Relaxed structures from a DFT study of an adlayer of (CH3)3CN on Al-terminated Al3Ta(110)

They can include metastable forms and reference structures, such as a clean host or a free molecule. Learned potentials proposed many of the starting structures, and made any amorphous part.

A slab (Al66C4H9NTa18), relaxed in rev-vdW-DF2 with the first 48 atoms held:
98
Lattice="10.8783 0 0 -2.7196 12.8247 0 0 0 27.5" pbc="T T F"
Al 1.36 2.138 6
Al 4.079 2.138 6
Al 6.799 2.138 6
Al 9.518 2.138 6
Al -1.36 6.412 6
Al 1.36 6.412 6
Al 4.079 6.412 6
Al 6.799 6.412 6
Al -1.36 10.687 6
Al 1.36 10.687 6
Al 4.079 10.687 6
Al 6.799 10.687 6
Al 0 0 7.36
Ta 2.72 0 7.36
Al 5.439 0 7.36
Ta 8.159 0 7.36
Ta 0 4.275 7.36
Al 2.72 4.275 7.36
Ta 5.439 4.275 7.36
Al 8.159 4.275 7.36
Al 0 8.55 7.36
Ta 2.72 8.55 7.36
Al 5.439 8.55 7.36
Ta 8.159 8.55 7.36
Al 1.36 2.138 8.72
Al 4.079 2.138 8.72
Al 6.799 2.138 8.72
Al 9.518 2.138 8.72
Al -1.36 6.412 8.72
Al 1.36 6.412 8.72
Al 4.079 6.412 8.72
Al 6.799 6.412 8.72
Al -1.36 10.687 8.72
Al 1.36 10.687 8.72
Al 4.079 10.687 8.72
Al 6.799 10.687 8.72
Ta 0 0 10.079
Al 2.72 0 10.079
Ta 5.439 0 10.079
Al 8.159 0 10.079
Al 0 4.275 10.079
Ta 2.72 4.275 10.079
Al 5.439 4.275 10.079
Ta 8.159 4.275 10.079
Ta 0 8.55 10.079
Al 2.72 8.55 10.079
Ta 5.439 8.55 10.079
Al 8.159 8.55 10.079
Al 1.352 2.146 11.439
Al 4.073 2.135 11.412
Al 6.805 2.135 11.41
Al 9.528 2.145 11.44
Al -1.357 6.403 11.41
Al 1.358 6.402 11.408
Al 4.079 6.413 11.409
Al 6.799 6.414 11.412
Al -1.357 10.684 11.409
Al 1.362 10.685 11.408
Al 4.078 10.682 11.41
Al 6.795 10.681 11.409
Ta 5.441 4.291 12.774
Ta 2.716 8.544 12.784
Ta 8.162 8.554 12.793
Ta 0.001 12.812 12.777
Ta 5.437 12.814 12.778
Ta 0 4.251 12.887
Al 8.159 12.792 12.927
Al 2.739 4.268 12.992
Al 8.14 4.269 12.991
Al 5.437 8.547 12.999
Al 0.002 8.553 13
Al 2.72 12.819 12.999
Al 6.761 2.141 14.048
Al 1.367 6.421 14.038
Al 4.081 6.413 14.048
Al 6.798 6.416 14.05
Al 9.513 6.423 14.044
Al 1.362 10.683 14.044
Al 4.079 10.685 14.046
Al 1.483 2.074 14.077
Al 4.118 2.141 14.05
Al 9.399 2.074 14.078
Al -1.353 10.681 14.057
Al 6.789 10.682 14.059
N 0.002 2.86 14.904
H 9.5 4.842 16.282
H 1.153 5.012 16.32
C 0.005 3.158 16.376
H 2.159 3.544 16.445
H 8.706 3.27 16.56
H 10.115 1.161 16.835
H 1.016 1.273 16.845
C 9.599 3.874 16.8
C 1.214 4.01 16.774
C 0.087 1.806 17.11
H 1.255 4.134 17.867
H 9.599 4.064 17.884
H 0.074 1.949 18.201

A slab (Al66C4H9NTa18), relaxed in rev-vdW-DF2 with the first 48 atoms held:
98
Lattice="10.8783 0 0 -2.7196 12.8247 0 0 0 27.5" pbc="T T F"
Al 1.36 2.138 6
Al 4.079 2.138 6
Al 6.799 2.138 6
Al 9.518 2.138 6
Al -1.36 6.412 6
Al 1.36 6.412 6
Al 4.079 6.412 6
Al 6.799 6.412 6
Al -1.36 10.687 6
Al 1.36 10.687 6
Al 4.079 10.687 6
Al 6.799 10.687 6
Al 0 0 7.36
Ta 2.72 0 7.36
Al 5.439 0 7.36
Ta 8.159 0 7.36
Ta 0 4.275 7.36
Al 2.72 4.275 7.36
Ta 5.439 4.275 7.36
Al 8.159 4.275 7.36
Al 0 8.55 7.36
Ta 2.72 8.55 7.36
Al 5.439 8.55 7.36
Ta 8.159 8.55 7.36
Al 1.36 2.138 8.72
Al 4.079 2.138 8.72
Al 6.799 2.138 8.72
Al 9.518 2.138 8.72
Al -1.36 6.412 8.72
Al 1.36 6.412 8.72
Al 4.079 6.412 8.72
Al 6.799 6.412 8.72
Al -1.36 10.687 8.72
Al 1.36 10.687 8.72
Al 4.079 10.687 8.72
Al 6.799 10.687 8.72
Ta 0 0 10.079
Al 2.72 0 10.079
Ta 5.439 0 10.079
Al 8.159 0 10.079
Al 0 4.275 10.079
Ta 2.72 4.275 10.079
Al 5.439 4.275 10.079
Ta 8.159 4.275 10.079
Ta 0 8.55 10.079
Al 2.72 8.55 10.079
Ta 5.439 8.55 10.079
Al 8.159 8.55 10.079
Al 1.352 2.146 11.439
Al 4.073 2.135 11.411
Al 6.805 2.135 11.411
Al 9.527 2.146 11.44
Al -1.357 6.403 11.409
Al 1.358 6.402 11.409
Al 4.079 6.413 11.409
Al 6.799 6.414 11.412
Al -1.357 10.684 11.409
Al 1.362 10.685 11.408
Al 4.078 10.682 11.41
Al 6.795 10.681 11.409
Ta 5.441 4.292 12.774
Ta 2.716 8.545 12.784
Ta 8.162 8.554 12.793
Ta 0.001 12.813 12.778
Ta 5.437 12.814 12.778
Ta 0 4.251 12.887
Al 8.158 12.793 12.927
Al 2.739 4.268 12.992
Al 8.14 4.27 12.991
Al 5.437 8.548 12.999
Al 0.002 8.553 13
Al 2.72 12.819 12.999
Al 4.118 2.141 14.049
Al 6.761 2.142 14.05
Al 1.366 6.422 14.04
Al 4.08 6.414 14.048
Al 6.797 6.416 14.05
Al 9.513 6.424 14.04
Al 1.361 10.683 14.045
Al 4.079 10.685 14.046
Al 1.481 2.075 14.078
Al 9.396 2.075 14.078
Al -1.353 10.681 14.057
Al 6.789 10.683 14.059
N -0.001 2.863 14.904
H 1.303 4.91 16.292
H 9.648 4.965 16.303
C -0.002 3.164 16.375
H 2.172 3.37 16.518
H 8.709 3.46 16.481
H 0.849 1.202 16.842
H 9.945 1.239 16.844
C 1.258 3.928 16.789
C 9.64 3.972 16.78
C -0.03 1.812 17.112
H 1.271 4.095 17.877
H 9.614 4.118 17.87
H -0.026 1.958 18.203

A slab (Al66C8H18N2Ta18), relaxed in rev-vdW-DF2 with the first 48 atoms held:
112
Lattice="10.8783 0 0 -2.7196 12.8247 0 0 0 27.5" pbc="T T F"
Al 1.36 2.138 6
Al 4.079 2.138 6
Al 6.799 2.138 6
Al 9.518 2.138 6
Al -1.36 6.412 6
Al 1.36 6.412 6
Al 4.079 6.412 6
Al 6.799 6.412 6
Al -1.36 10.687 6
Al 1.36 10.687 6
Al 4.079 10.687 6
Al 6.799 10.687 6
Al 0 0 7.36
Ta 2.72 0 7.36
Al 5.439 0 7.36
Ta 8.159 0 7.36
Ta 0 4.275 7.36
Al 2.72 4.275 7.36
Ta 5.439 4.275 7.36
Al 8.159 4.275 7.36
Al 0 8.55 7.36
Ta 2.72 8.55 7.36
Al 5.439 8.55 7.36
Ta 8.159 8.55 7.36
Al 1.36 2.138 8.72
Al 4.079 2.138 8.72
Al 6.799 2.138 8.72
Al 9.518 2.138 8.72
Al -1.36 6.412 8.72
Al 1.36 6.412 8.72
Al 4.079 6.412 8.72
Al 6.799 6.412 8.72
Al -1.36 10.687 8.72
Al 1.36 10.687 8.72
Al 4.079 10.687 8.72
Al 6.799 10.687 8.72
Ta 0 0 10.079
Al 2.72 0 10.079
Ta 5.439 0 10.079
Al 8.159 0 10.079
Al 0 4.275 10.079
Ta 2.72 4.275 10.079
Al 5.439 4.275 10.079
Ta 8.159 4.275 10.079
Ta 0 8.55 10.079
Al 2.72 8.55 10.079
Ta 5.439 8.55 10.079
Al 8.159 8.55 10.079
Al 1.35 2.148 11.435
Al 4.07 2.139 11.41
Al 6.809 2.142 11.41
Al 9.529 2.151 11.437
Al -1.357 6.402 11.407
Al 1.36 6.412 11.403
Al 4.077 6.422 11.406
Al 6.799 6.412 11.41
Al -1.35 10.685 11.409
Al 1.37 10.676 11.435
Al 4.069 10.674 11.438
Al 6.789 10.683 11.411
Ta 2.72 -0.001 12.77
Ta 8.159 0.001 12.77
Ta 5.438 4.291 12.774
Ta 8.161 8.534 12.774
Al 5.44 0.027 12.928
Ta 0.003 4.256 12.881
Ta 2.716 8.569 12.881
Al 8.158 12.798 12.928
Al 2.738 4.262 12.986
Al 8.14 4.269 12.987
Al -0.019 8.563 12.986
Al 5.458 8.556 12.987
Al 1.36 6.412 14.025
Al 4.086 6.403 14.037
Al 6.799 6.413 14.049
Al 9.512 6.422 14.039
Al 1.482 2.079 14.07
Al 4.116 2.148 14.059
Al 6.766 2.146 14.06
Al 9.399 2.078 14.075
Al -1.396 10.677 14.057
Al 1.239 10.745 14.071
Al 4.201 10.747 14.074
Al 6.832 10.678 14.061
N 0.002 2.872 14.897
N 2.72 9.953 14.897
H 9.517 4.872 16.278
H 1.166 5.024 16.299
H 1.42 7.896 16.275
H 3.951 7.852 16.299
C 0.009 3.177 16.367
H 2.165 3.554 16.437
C 2.716 9.649 16.367
H 8.71 3.305 16.549
H 0.541 9.43 16.503
H 4.883 9.361 16.483
H 10.109 1.186 16.837
H 1.011 1.288 16.841
C 9.607 3.902 16.792
C 1.221 4.026 16.761
C 3.953 8.844 16.777
C 1.457 8.877 16.776
H 1.853 11.605 16.835
H 3.636 11.576 16.843
C 0.086 1.828 17.108
C 2.734 10.999 17.108
H 9.608 4.087 17.877
H 1.261 4.158 17.854
H 1.443 8.708 17.863
H 3.974 8.697 17.868
H 0.077 1.976 18.198
H 2.727 10.851 18.199

A slab (Al66C8H18N2Ta18), relaxed in rev-vdW-DF2 with the first 48 atoms held:
112
Lattice="10.8783 0 0 -2.7196 12.8247 0 0 0 27.5" pbc="T T F"
Al 1.36 2.138 6
Al 4.079 2.138 6
Al 6.799 2.138 6
Al 9.518 2.138 6
Al -1.36 6.412 6
Al 1.36 6.412 6
Al 4.079 6.412 6
Al 6.799 6.412 6
Al -1.36 10.687 6
Al 1.36 10.687 6
Al 4.079 10.687 6
Al 6.799 10.687 6
Al 0 0 7.36
Ta 2.72 0 7.36
Al 5.439 0 7.36
Ta 8.159 0 7.36
Ta 0 4.275 7.36
Al 2.72 4.275 7.36
Ta 5.439 4.275 7.36
Al 8.159 4.275 7.36
Al 0 8.55 7.36
Ta 2.72 8.55 7.36
Al 5.439 8.55 7.36
Ta 8.159 8.55 7.36
Al 1.36 2.138 8.72
Al 4.079 2.138 8.72
Al 6.799 2.138 8.72
Al 9.518 2.138 8.72
Al -1.36 6.412 8.72
Al 1.36 6.412 8.72
Al 4.079 6.412 8.72
Al 6.799 6.412 8.72
Al -1.36 10.687 8.72
Al 1.36 10.687 8.72
Al 4.079 10.687 8.72
Al 6.799 10.687 8.72
Ta 0 0 10.079
Al 2.72 0 10.079
Ta 5.439 0 10.079
Al 8.159 0 10.079
Al 0 4.275 10.079
Ta 2.72 4.275 10.079
Al 5.439 4.275 10.079
Ta 8.159 4.275 10.079
Ta 0 8.55 10.079
Al 2.72 8.55 10.079
Ta 5.439 8.55 10.079
Al 8.159 8.55 10.079
Al 4.075 2.138 11.41
Al 6.803 2.135 11.409
Al 9.526 2.148 11.437
Al 1.354 2.151 11.438
Al -1.36 6.412 11.402
Al 1.357 6.402 11.405
Al 4.08 6.412 11.406
Al 6.802 6.422 11.405
Al -1.367 10.676 11.437
Al 1.356 10.69 11.408
Al 4.084 10.687 11.41
Al 6.805 10.673 11.438
Ta 2.721 0 12.77
Ta 8.158 0 12.77
Ta 5.443 4.295 12.77
Ta 2.716 8.529 12.77
Al 0 0 12.875
Ta -0.002 4.254 12.881
Ta 8.162 8.57 12.881
Al 5.44 0 12.997
Al 2.739 4.273 12.986
Al 8.14 4.265 12.983
Al 0.019 8.559 12.983
Al 5.42 8.552 12.986
Al 4.117 2.145 14.046
Al 6.761 2.146 14.045
Al -1.359 6.412 14.024
Al 1.367 6.422 14.034
Al 4.08 6.412 14.045
Al 6.792 6.403 14.034
Al 1.399 10.679 14.044
Al 4.042 10.679 14.046
Al 1.487 2.083 14.087
Al 9.395 2.082 14.085
Al -1.234 10.743 14.084
Al 6.673 10.741 14.087
N 0.001 2.871 14.909
N 8.16 9.954 14.908
H 1.249 4.989 16.281
H 9.598 4.965 16.266
H 6.925 7.829 16.284
H -1.424 7.867 16.262
C 0 3.201 16.373
C 8.164 9.623 16.373
H 8.705 3.44 16.498
H 2.169 3.475 16.484
H 5.996 9.338 16.483
H -0.54 9.396 16.499
C 1.243 4.002 16.772
C 9.624 3.986 16.771
C -1.457 8.844 16.77
C 6.925 8.817 16.773
H 0.906 1.278 16.878
H 10.001 1.263 16.873
H 7.25 11.543 16.88
H -1.845 11.565 16.872
C 0.008 1.865 17.136
C 8.151 10.96 17.136
H 1.265 4.164 17.86
H 9.608 4.163 17.858
H -1.44 8.665 17.856
H 6.903 8.658 17.861
H 0.004 2.029 18.224
H 8.158 10.795 18.224

A slab (Al66C8H18N2Ta18), relaxed in rev-vdW-DF2 with the first 48 atoms held:
112
Lattice="10.8783 0 0 -2.7196 12.8247 0 0 0 27.5" pbc="T T F"
Al 1.36 2.138 6
Al 4.079 2.138 6
Al 6.799 2.138 6
Al 9.518 2.138 6
Al -1.36 6.412 6
Al 1.36 6.412 6
Al 4.079 6.412 6
Al 6.799 6.412 6
Al -1.36 10.687 6
Al 1.36 10.687 6
Al 4.079 10.687 6
Al 6.799 10.687 6
Al 0 0 7.36
Ta 2.72 0 7.36
Al 5.439 0 7.36
Ta 8.159 0 7.36
Ta 0 4.275 7.36
Al 2.72 4.275 7.36
Ta 5.439 4.275 7.36
Al 8.159 4.275 7.36
Al 0 8.55 7.36
Ta 2.72 8.55 7.36
Al 5.439 8.55 7.36
Ta 8.159 8.55 7.36
Al 1.36 2.138 8.72
Al 4.079 2.138 8.72
Al 6.799 2.138 8.72
Al 9.518 2.138 8.72
Al -1.36 6.412 8.72
Al 1.36 6.412 8.72
Al 4.079 6.412 8.72
Al 6.799 6.412 8.72
Al -1.36 10.687 8.72
Al 1.36 10.687 8.72
Al 4.079 10.687 8.72
Al 6.799 10.687 8.72
Ta 0 0 10.079
Al 2.72 0 10.079
Ta 5.439 0 10.079
Al 8.159 0 10.079
Al 0 4.275 10.079
Ta 2.72 4.275 10.079
Al 5.439 4.275 10.079
Ta 8.159 4.275 10.079
Ta 0 8.55 10.079
Al 2.72 8.55 10.079
Ta 5.439 8.55 10.079
Al 8.159 8.55 10.079
Al 1.357 2.131 11.407
Al 4.084 2.13 11.405
Al 6.807 2.128 11.436
Al 9.51 2.13 11.438
Al -1.36 6.412 11.406
Al 1.364 6.413 11.408
Al 4.08 6.412 11.406
Al 6.795 6.412 11.407
Al -1.349 10.693 11.439
Al 1.351 10.695 11.436
Al 4.075 10.694 11.405
Al 6.803 10.694 11.406
Ta 0.006 4.292 12.782
Ta 5.434 4.282 12.771
Ta 2.727 8.547 12.769
Ta 8.153 8.539 12.781
Ta 8.159 0.039 12.878
Al 8.158 4.313 12.922
Al 0.002 8.512 12.914
Ta -0.001 12.792 12.864
Al 0.002 -0.001 12.981
Al 5.438 0 12.981
Al 2.72 4.29 12.996
Al 5.439 8.534 12.989
Al 1.391 2.151 14.037
Al 4.046 2.152 14.033
Al 4.08 6.415 14.041
Al 4.115 10.67 14.03
Al 6.766 10.672 14.034
Al 6.679 2.213 14.072
Al 9.636 2.215 14.072
Al -1.36 6.416 14.071
Al 1.367 6.414 14.057
Al 6.794 6.417 14.056
Al -1.467 10.613 14.079
Al 1.47 10.614 14.075
N 8.158 1.441 14.911
N 0.003 11.302 14.988
H 4.205 12.202 16.308
H 6.71 12.23 16.3
H 3.7 0.647 16.429
C 8.16 1.163 16.384
H 1.924 0.727 16.459
H 5.998 0.888 16.517
H 10.329 0.934 16.503
C 0.008 11.525 16.479
H 2.161 11.223 16.696
H -2.163 11.396 16.67
C 6.926 0.363 16.801
C 9.414 0.39 16.794
H 7.248 3.1 16.834
H 9.031 3.12 16.829
C 2.796 0.182 16.851
H 1.192 9.728 16.857
H -1.318 9.836 16.881
C 8.147 2.522 17.107
C 1.221 10.806 17.089
C -1.263 10.917 17.087
H 6.909 0.205 17.89
H 9.441 0.231 17.883
H 2.82 0.302 17.946
H 8.151 2.386 18.2
H 1.238 10.92 18.185
H -1.287 11.059 18.18

A slab (Al66C8H18N2Ta18), relaxed in rev-vdW-DF2 with the first 48 atoms held:
112
Lattice="10.8783 0 0 -2.7196 12.8247 0 0 0 27.5" pbc="T T F"
Al 1.36 2.138 6
Al 4.079 2.138 6
Al 6.799 2.138 6
Al 9.518 2.138 6
Al -1.36 6.412 6
Al 1.36 6.412 6
Al 4.079 6.412 6
Al 6.799 6.412 6
Al -1.36 10.687 6
Al 1.36 10.687 6
Al 4.079 10.687 6
Al 6.799 10.687 6
Al 0 0 7.36
Ta 2.72 0 7.36
Al 5.439 0 7.36
Ta 8.159 0 7.36
Ta 0 4.275 7.36
Al 2.72 4.275 7.36
Ta 5.439 4.275 7.36
Al 8.159 4.275 7.36
Al 0 8.55 7.36
Ta 2.72 8.55 7.36
Al 5.439 8.55 7.36
Ta 8.159 8.55 7.36
Al 1.36 2.138 8.72
Al 4.079 2.138 8.72
Al 6.799 2.138 8.72
Al 9.518 2.138 8.72
Al -1.36 6.412 8.72
Al 1.36 6.412 8.72
Al 4.079 6.412 8.72
Al 6.799 6.412 8.72
Al -1.36 10.687 8.72
Al 1.36 10.687 8.72
Al 4.079 10.687 8.72
Al 6.799 10.687 8.72
Ta 0 0 10.079
Al 2.72 0 10.079
Ta 5.439 0 10.079
Al 8.159 0 10.079
Al 0 4.275 10.079
Ta 2.72 4.275 10.079
Al 5.439 4.275 10.079
Ta 8.159 4.275 10.079
Ta 0 8.55 10.079
Al 2.72 8.55 10.079
Ta 5.439 8.55 10.079
Al 8.159 8.55 10.079
Al 1.356 2.131 11.406
Al 4.084 2.13 11.405
Al 6.808 2.13 11.436
Al 9.508 2.131 11.439
Al -1.359 6.412 11.406
Al 1.364 6.413 11.407
Al 4.079 6.412 11.406
Al 6.795 6.412 11.408
Al -1.351 10.695 11.438
Al 1.352 10.696 11.435
Al 4.075 10.695 11.405
Al 6.802 10.694 11.406
Ta 0.007 4.286 12.78
Ta 5.433 4.277 12.77
Ta 2.726 8.543 12.771
Ta 8.153 8.533 12.782
Ta 8.16 0.033 12.864
Al 8.158 4.313 12.915
Al 0.002 8.512 12.922
Ta 0 12.786 12.878
Al -0.001 0.001 12.98
Al 5.441 0.001 12.981
Al 2.721 4.29 12.989
Al 5.439 8.535 12.996
Al 1.394 2.153 14.034
Al 4.046 2.154 14.031
Al 4.08 6.41 14.041
Al 4.112 10.673 14.033
Al 6.767 10.674 14.035
Al 6.691 2.209 14.077
Al 9.628 2.212 14.078
Al -1.358 6.409 14.071
Al 1.365 6.408 14.056
Al 6.793 6.411 14.057
Al -1.478 10.609 14.073
Al 1.479 10.612 14.071
N 0 11.383 14.911
N 8.16 1.522 14.989
H 1.452 0.596 16.302
H 3.96 0.616 16.304
C 0.001 11.66 16.384
H 4.564 12.129 16.445
H 6.342 12.141 16.441
C 8.159 1.299 16.479
H -2.165 11.894 16.52
H 2.165 11.927 16.502
H 5.994 1.499 16.679
H 10.322 1.53 16.686
H -0.876 9.706 16.831
H 0.906 9.719 16.831
C -1.247 12.438 16.8
C 1.241 12.454 16.795
H 6.891 3.034 16.87
H 9.402 3.053 16.871
C 5.45 12.64 16.85
C 6.91 1.953 17.087
C 9.397 1.972 17.09
C 0.011 10.301 17.107
H 5.453 12.518 17.946
H -1.265 12.602 17.889
H 1.266 12.61 17.885
H 6.888 1.823 18.181
H 9.418 1.844 18.184
H 0.011 10.436 18.2

A slab (Al66C12H27N3Ta18), relaxed in rev-vdW-DF2 with the first 48 atoms held:
126
Lattice="10.8783 0 0 -2.7196 12.8247 0 0 0 27.5" pbc="T T F"
Al 1.36 2.138 6
Al 4.079 2.138 6
Al 6.799 2.138 6
Al 9.518 2.138 6
Al -1.36 6.412 6
Al 1.36 6.412 6
Al 4.079 6.412 6
Al 6.799 6.412 6
Al -1.36 10.687 6
Al 1.36 10.687 6
Al 4.079 10.687 6
Al 6.799 10.687 6
Al 0 0 7.36
Ta 2.72 0 7.36
Al 5.439 0 7.36
Ta 8.159 0 7.36
Ta 0 4.275 7.36
Al 2.72 4.275 7.36
Ta 5.439 4.275 7.36
Al 8.159 4.275 7.36
Al 0 8.55 7.36
Ta 2.72 8.55 7.36
Al 5.439 8.55 7.36
Ta 8.159 8.55 7.36
Al 1.36 2.138 8.72
Al 4.079 2.138 8.72
Al 6.799 2.138 8.72
Al 9.518 2.138 8.72
Al -1.36 6.412 8.72
Al 1.36 6.412 8.72
Al 4.079 6.412 8.72
Al 6.799 6.412 8.72
Al -1.36 10.687 8.72
Al 1.36 10.687 8.72
Al 4.079 10.687 8.72
Al 6.799 10.687 8.72
Ta 0 0 10.079
Al 2.72 0 10.079
Ta 5.439 0 10.079
Al 8.159 0 10.079
Al 0 4.275 10.079
Ta 2.72 4.275 10.079
Al 5.439 4.275 10.079
Ta 8.159 4.275 10.079
Ta 0 8.55 10.079
Al 2.72 8.55 10.079
Ta 5.439 8.55 10.079
Al 8.159 8.55 10.079
Al 1.353 2.123 11.395
Al 4.087 2.123 11.404
Al 6.809 2.125 11.429
Al 9.507 2.125 11.431
Al -1.352 6.413 11.403
Al 1.373 6.421 11.427
Al 4.071 6.422 11.427
Al 6.788 6.412 11.409
Al -1.35 10.695 11.437
Al 1.354 10.684 11.449
Al 4.072 10.686 11.404
Al 6.803 10.695 11.411
Ta 0.005 4.279 12.765
Ta 5.438 4.268 12.753
Ta 8.155 8.556 12.766
Ta 8.153 0.037 12.878
Al 2.726 4.25 12.908
Al 8.158 4.311 12.912
Al -0.018 8.513 12.925
Ta 2.723 8.52 12.875
Ta 0.002 12.793 12.87
Al -0.001 0.003 12.975
Al 5.437 0.003 12.984
Al 5.457 8.531 12.983
Al 4.052 2.149 14.043
Al 1.388 2.155 14.026
Al 4.213 6.345 14.049
Al 4.109 10.686 14.029
Al 6.764 10.679 14.046
Al 6.677 2.218 14.06
Al 9.643 2.22 14.059
Al 1.246 6.327 14.063
Al 6.838 6.418 14.06
Al 9.476 6.413 14.065
Al -1.482 10.626 14.076
Al 1.446 10.637 14.103
N 8.162 1.481 14.913
N 2.73 7.069 14.911
N -0.033 11.372 14.982
H 1.243 0.501 16.182
H 1.027 8.637 16.214
H 4.255 12.264 16.349
H 6.845 12.422 16.309
C 8.159 1.256 16.394
C 2.739 7.315 16.386
H 4.805 8.026 16.407
H 3.587 9.324 16.352
H 6.016 0.939 16.502
H 2.924 1.019 16.455
C -0.087 11.682 16.457
H 2.019 12.141 16.514
H 10.311 1.185 16.645
C 2.16 0.282 16.746
H 0.611 6.991 16.748
C 6.947 0.436 16.817
C 9.434 0.55 16.846
H 7.167 3.17 16.783
H 8.947 3.263 16.77
H 2.326 5.204 16.776
H 4.06 5.62 16.817
C 1.36 7.798 16.843
C 3.813 8.335 16.78
H -2.099 10.889 16.791
H -0.812 9.661 16.897
H 1.647 10.477 17.038
C 8.089 2.638 17.072
C 3.05 5.976 17.083
C -1.066 10.705 17.132
C 1.305 11.52 17.07
H 1.949 0.406 17.82
H 6.913 0.308 17.91
H 9.411 0.342 17.928
H 1.371 8.125 17.894
H 3.871 8.435 17.875
H 1.317 11.848 18.122
H 8.102 2.538 18.168
H 3.003 6.084 18.178
H -1.048 10.828 18.227

A slab (Al66C12H27N3Ta18), relaxed in rev-vdW-DF2 with the first 48 atoms held:
126
Lattice="10.8783 0 0 -2.7196 12.8247 0 0 0 27.5" pbc="T T F"
Al 1.36 2.138 6
Al 4.079 2.138 6
Al 6.799 2.138 6
Al 9.518 2.138 6
Al -1.36 6.412 6
Al 1.36 6.412 6
Al 4.079 6.412 6
Al 6.799 6.412 6
Al -1.36 10.687 6
Al 1.36 10.687 6
Al 4.079 10.687 6
Al 6.799 10.687 6
Al 0 0 7.36
Ta 2.72 0 7.36
Al 5.439 0 7.36
Ta 8.159 0 7.36
Ta 0 4.275 7.36
Al 2.72 4.275 7.36
Ta 5.439 4.275 7.36
Al 8.159 4.275 7.36
Al 0 8.55 7.36
Ta 2.72 8.55 7.36
Al 5.439 8.55 7.36
Ta 8.159 8.55 7.36
Al 1.36 2.138 8.72
Al 4.079 2.138 8.72
Al 6.799 2.138 8.72
Al 9.518 2.138 8.72
Al -1.36 6.412 8.72
Al 1.36 6.412 8.72
Al 4.079 6.412 8.72
Al 6.799 6.412 8.72
Al -1.36 10.687 8.72
Al 1.36 10.687 8.72
Al 4.079 10.687 8.72
Al 6.799 10.687 8.72
Ta 0 0 10.079
Al 2.72 0 10.079
Ta 5.439 0 10.079
Al 8.159 0 10.079
Al 0 4.275 10.079
Ta 2.72 4.275 10.079
Al 5.439 4.275 10.079
Ta 8.159 4.275 10.079
Ta 0 8.55 10.079
Al 2.72 8.55 10.079
Ta 5.439 8.55 10.079
Al 8.159 8.55 10.079
Al 1.356 2.13 11.41
Al 4.087 2.139 11.404
Al 6.805 2.14 11.449
Al 9.508 2.129 11.437
Al 1.371 6.413 11.409
Al 4.088 6.403 11.427
Al 6.786 6.404 11.426
Al 9.511 6.411 11.403
Al -1.348 10.7 11.431
Al 1.35 10.7 11.429
Al 4.072 10.702 11.404
Al 6.806 10.702 11.395
Ta 0.004 4.268 12.766
Ta 8.154 8.546 12.765
Ta 2.72 8.557 12.754
Ta 8.157 0.032 12.869
Ta 5.436 4.305 12.875
Al 8.177 4.312 12.925
Al 0.001 8.515 12.913
Al 5.433 8.575 12.907
Ta 0.006 12.788 12.878
Al 2.701 4.294 12.983
Al -2.719 12.822 12.975
Al 2.722 12.822 12.984
Al 1.394 2.146 14.044
Al 4.05 2.139 14.028
Al 3.945 6.48 14.049
Al 4.106 10.676 14.043
Al 6.771 10.67 14.026
Al 6.713 2.188 14.103
Al 9.64 2.198 14.076
Al -1.317 6.411 14.064
Al 1.321 6.407 14.06
Al 6.914 6.499 14.062
Al -1.484 10.606 14.059
Al 1.481 10.608 14.061
N 5.43 5.756 14.91
N -0.004 11.349 14.912
N 8.191 1.452 14.984
H 7.162 4.221 16.215
H 6.882 12.296 16.195
H 1.321 0.423 16.303
H 3.901 0.573 16.344
H 4.605 3.491 16.35
H 3.369 4.771 16.408
C 5.423 5.512 16.386
C -0.002 11.582 16.392
H 6.126 0.73 16.528
C 8.243 1.143 16.459
H 5.189 11.813 16.456
H 2.142 11.899 16.499
H -2.157 11.664 16.63
H 10.27 1.903 16.782
C 4.366 4.476 16.779
C 6.811 5.053 16.844
H 7.544 5.874 16.752
H 4.074 7.184 16.816
H 5.801 7.63 16.772
H -0.794 9.578 16.776
H 0.986 9.668 16.79
C -1.277 12.292 16.839
C 1.211 12.401 16.813
C 5.965 12.535 16.752
H 9.003 3.152 16.899
H 6.539 2.388 17.041
C 6.856 1.337 17.076
C 9.242 2.103 17.13
C 5.09 6.846 17.081
C 0.064 10.202 17.075
H 6.166 12.407 17.828
H 4.31 4.373 17.874
H 6.804 4.725 17.895
H -1.258 12.497 17.921
H 1.244 12.531 17.906
H 6.841 1.015 18.131
H 9.229 1.978 18.225
H 5.141 6.74 18.176
H 0.051 10.307 18.172
